Relaxed structures: Fm-3m Pt(100) on Pm-3m Ba3SnO(100)

4 cells of Pt(100) on 1 of Ba3SnO(100), with [01-1] along [010]; the film is strained by −2.3% and −2.3% in the plane and +3.5% along its normal. The learned potential PET-MAD placed the film on the substrate, for up to three pairs of terminations. DFT then relaxed up to 6 Å on each side of the interface, with the rest of the substrate held and the rest of the film rigid, and the same atoms of each slab alone.

The interface (Ba9O3Pt24Sn3), relaxed in r2SCAN+rVV10:
39
Lattice="5.4378 0 0 0 5.4378 0 0 0 40.32" pbc="T T F"
Ba 5.429 2.716 7.134
Ba 2.715 5.43 7.128
O 2.716 2.717 7.306
Sn 5.433 5.436 9.673
Ba 2.713 2.712 9.862
Ba 2.719 0 12.589
Ba 0 2.719 12.589
O 2.719 2.719 12.589
Sn 0 0 15.307
Ba 2.719 2.719 15.307
O 2.719 2.717 17.907
Ba 2.711 0 17.997
Ba 5.437 2.721 17.994
Ba 2.737 2.707 20.751
Sn 0.02 5.423 21.155
Pt 1.381 1.343 23.071
Pt 4.101 1.343 23.071
Pt 1.38 4.064 23.072
Pt 4.101 4.064 23.071
Pt 0.022 2.703 25.14
Pt 2.741 2.703 25.084
Pt 2.741 5.422 25.141
Pt 0.022 5.421 25.196
Pt 1.387 1.348 27.172
Pt 4.096 1.348 27.172
Pt 1.387 4.057 27.172
Pt 4.096 4.057 27.172
Pt 0.022 2.702 29.192
Pt 2.741 2.702 29.192
Pt 0.022 5.421 29.192
Pt 2.741 5.421 29.192
Pt 1.38 1.342 31.22
Pt 4.099 1.342 31.22
Pt 1.38 4.061 31.22
Pt 4.099 4.061 31.22
Pt 0.021 2.704 33.2
Pt 2.74 2.704 33.2
Pt 0.021 5.423 33.2
Pt 2.74 5.423 33.2

The strained slab of Fm-3m Pt(100) alone (Pt24), relaxed in r2SCAN+rVV10:
24
Lattice="5.4378 0 0 0 5.4378 0 0 0 23.04" pbc="T T F"
Pt 1.383 1.339 6.495
Pt 4.102 1.34 6.495
Pt 1.382 4.058 6.495
Pt 4.101 4.059 6.495
Pt 0.023 2.698 8.477
Pt 2.742 2.698 8.477
Pt 0.023 5.417 8.477
Pt 2.742 5.417 8.477
Pt 1.383 1.337 10.493
Pt 4.103 1.337 10.493
Pt 1.383 4.056 10.493
Pt 4.102 4.056 10.493
Pt 0.025 2.694 12.53
Pt 2.744 2.694 12.53
Pt 0.025 5.413 12.53
Pt 2.744 5.413 12.53
Pt 1.383 1.335 14.558
Pt 4.102 1.335 14.558
Pt 1.383 4.053 14.558
Pt 4.102 4.053 14.558
Pt 0.024 2.696 16.537
Pt 2.743 2.696 16.537
Pt 0.024 5.415 16.537
Pt 2.743 5.415 16.537

The interface (Ba9O3Pt24Sn3), relaxed in r2SCAN+rVV10:
39
Lattice="5.4378 0 0 0 5.4378 0 0 0 40.32" pbc="T T F"
Ba 2.71 2.722 6.726
Sn 5.427 0.01 7.2
O 2.702 2.726 9.466
Ba 2.711 0.006 9.619
Ba 5.436 2.728 9.619
Sn 0 0 12.323
Ba 2.719 2.719 12.323
Ba 2.719 0 15.042
Ba 0 2.719 15.042
O 2.719 2.719 15.042
Sn 0.004 0.009 17.708
Ba 2.725 2.731 17.868
O 2.721 2.742 20.218
Ba 2.73 0.032 20.841
Ba 0.012 2.757 20.841
Pt 1.372 4.153 23.549
Pt 4.101 4.153 23.548
Pt 1.373 1.426 23.553
Pt 4.099 1.426 23.553
Pt 2.737 2.791 25.546
Pt 0.018 0.072 25.56
Pt 2.737 0.071 25.584
Pt 0.018 2.791 25.584
Pt 1.378 1.434 27.589
Pt 4.096 1.434 27.589
Pt 1.378 4.152 27.588
Pt 4.096 4.152 27.589
Pt 0.018 0.075 29.616
Pt 2.737 0.075 29.616
Pt 0.018 2.794 29.616
Pt 2.737 2.794 29.616
Pt 1.376 1.434 31.644
Pt 4.095 1.434 31.644
Pt 1.376 4.152 31.644
Pt 4.095 4.152 31.644
Pt 0.017 0.077 33.623
Pt 2.736 0.077 33.623
Pt 0.017 2.795 33.623
Pt 2.736 2.795 33.623
